Relaxed crystal structures

Li2MgO2 (P-3m1), relaxed in r2SCAN+rVV10:
{"group": "P-3m1", "cell": {"a": 3.074, "c": 5.111}, "sites": [["Mg", "1a", 0, 0, 0], ["O", "2d", "1/3", "2/3", 0.2347], ["Li", "2d", "1/3", "2/3", 0.6308]]}

Li2CaS2 (P-3m1), relaxed in r2SCAN+rVV10:
{"group": "P-3m1", "cell": {"a": 4.004, "c": 6.584}, "sites": [["Ca", "1a", 0, 0, 0], ["S", "2d", "1/3", "2/3", 0.2506], ["Li", "2d", "1/3", "2/3", 0.6233]]}

Li2SrS2 (P-3m1), relaxed in r2SCAN+rVV10:
{"group": "P-3m1", "cell": {"a": 4.131, "c": 6.83}, "sites": [["Sr", "1a", 0, 0, 0], ["S", "2d", "1/3", "2/3", 0.2612], ["Li", "2d", "1/3", "2/3", 0.6185]]}

Ba2SF2 (P-3m1), relaxed in r2SCAN+rVV10:
{"group": "P-3m1", "cell": {"a": 4.411, "c": 7.307}, "sites": [["Ba", "2d", "1/3", "2/3", 0.2569], ["S", "1a", 0, 0, 0], ["F", "2d", "1/3", "2/3", 0.6203]]}

Sr2SF2 (P-3m1), relaxed in r2SCAN+rVV10:
{"group": "P-3m1", "cell": {"a": 4.143, "c": 6.865}, "sites": [["Sr", "2d", "1/3", "2/3", 0.2575], ["S", "1a", 0, 0, 0], ["F", "2d", "1/3", "2/3", 0.6192]]}

Sr2SF2 (I4/mmm), relaxed in r2SCAN+rVV10:
{"group": "I4/mmm", "cell": {"a": 3.876, "c": 12.756}, "sites": [["S", "2a", 0, 0, 0], ["F", "4d", 0, 0.5, 0.25], ["Sr", "4e", 0, 0, 0.3655]]}

Sr2SF2 (P-3m1), relaxed in r2SCAN+rVV10:
{"group": "P-3m1", "cell": {"a": 4.151, "c": 13.676}, "sites": [["Sr", "1a", 0, 0, 0], ["Sr", "1b", 0, 0, 0.5], ["Sr", "2d", "1/3", "2/3", 0.2586], ["S", "2d", "1/3", "2/3", 0.8707], ["F", "2d", "1/3", "2/3", 0.4409], ["F", "2c", 0, 0, 0.3195]]}
